Relaxed structures from a DFT study of the reaction O-H* + Hf(NMe2)4 → O-Hf(NMe2)3* + HNMe2 (first ligand exchange) on Si0.5Ge0.5(100), with OH on each dimer's Si and H on its Ge, on alternate sides of the row

They can include metastable forms and reference structures, such as a clean host or a free molecule. Learned potentials proposed many of the starting structures, and made any amorphous part.

A slab (C6Ge28H41HfN3O4Si28), relaxed in r2SCAN+rVV10 with the first 32 atoms held:
111
Lattice="11.0667 0 0 0 11.0667 0 0 0 32.5" pbc="T T F"
H 3.598 0.842 6.015
H 9.121 0.841 6.006
H 4.704 1.916 6.021
H 10.257 1.954 6.036
H 0.807 3.582 6.037
H 6.372 3.599 6.017
H 1.93 4.685 6.029
H 7.483 4.721 6.046
H 9.133 6.326 6.044
H 3.584 6.371 6
H 4.724 7.488 6.036
H 10.237 7.505 6.044
H 0.831 9.102 6.049
H 6.342 9.119 6.042
H 1.928 10.234 6.017
H 7.467 10.225 6.018
Ge 2.767 0 6.959
Ge 8.3 0 6.959
Si 0 2.767 6.959
Ge 5.533 2.767 6.959
Ge 2.767 5.533 6.959
Si 8.3 5.533 6.959
Si 0 8.3 6.959
Si 5.533 8.3 6.959
Si 1.383 1.383 8.343
Ge 6.917 1.383 8.343
Si 4.15 4.15 8.343
Ge 9.683 4.15 8.343
Si 1.383 6.917 8.343
Si 6.917 6.917 8.343
Ge 4.15 9.683 8.343
Ge 9.683 9.683 8.343
Si 2.723 2.809 9.675
Si 0.05 5.518 9.703
Ge 5.537 5.529 9.721
Ge 2.753 8.273 9.741
Si 8.257 8.305 9.688
Si 5.547 11.054 9.715
Ge 0.002 0.04 9.761
Ge 8.331 2.737 9.786
Ge 4.118 1.393 10.992
Ge 9.669 6.908 10.989
Si 1.368 4.134 11.133
Si 6.934 4.157 11.065
Si 1.397 9.693 11.06
Si 9.717 1.394 11.222
Ge 4.161 6.912 11.217
Ge 6.904 9.672 11.163
Ge 5.523 2.79 12.389
Si 8.296 5.532 12.351
Ge 11.051 8.329 12.384
Si 2.778 11.046 12.353
Si 0.034 2.766 12.563
Ge 2.724 5.497 12.622
Si 5.535 8.305 12.623
Ge 8.338 11.062 12.631
Si 1.451 1.284 13.79
Si 6.992 6.841 13.805
Si 4.081 9.752 13.84
Ge 6.828 1.431 13.932
Ge 9.651 4.234 13.855
Ge 1.281 6.977 13.944
Si 9.761 9.618 13.93
Ge 4.209 4.096 13.988
Si 5.004 0.426 15.112
Ge 3.252 2.151 15.128
Ge 7.775 3.327 15.139
Si 6.075 5.105 15.115
Ge 8.792 7.765 15.105
Ge 2.251 8.88 15.129
Si 0.494 10.615 15.075
Si 10.535 6.029 15.181
H 8.314 8.126 16.529
O 0.048 0.046 16.601
H 2.781 2.438 16.571
H 8.167 2.981 16.589
H 2.65 8.545 16.579
O 5.376 10.947 16.637
O 5.707 5.61 16.656
O 10.885 5.607 16.7
H 0.655 0.661 17.024
H 6.21 6.368 16.969
H 5.939 0.452 17.166
H 3.545 4.336 17.58
H 2.856 5.959 17.606
C 3.126 5.103 18.242
H 10.74 9.236 18.255
H 10.036 3.19 18.518
Hf 0.302 5.677 18.629
H 9.681 7.858 18.582
H 3.934 5.441 18.905
H 8.387 3.56 19.025
N 1.977 4.619 18.987
C 10.526 8.438 18.979
H 2.063 9.102 19.023
H 2.67 2.634 19.189
N 0.61 7.58 19.21
C 9.436 3.572 19.354
N 9.867 4.903 19.736
C 1.75 8.306 19.716
C 2.288 3.468 19.799
H 2.596 7.632 19.861
H 10.179 8.908 19.911
H 9.537 2.856 20.182
H 1.399 3.125 20.332
H 3.062 3.699 20.546
H 8.005 5.526 20.52
H 1.526 8.782 20.682
C 9.066 5.458 20.803
H 9.416 6.459 21.059
H 9.12 4.84 21.71
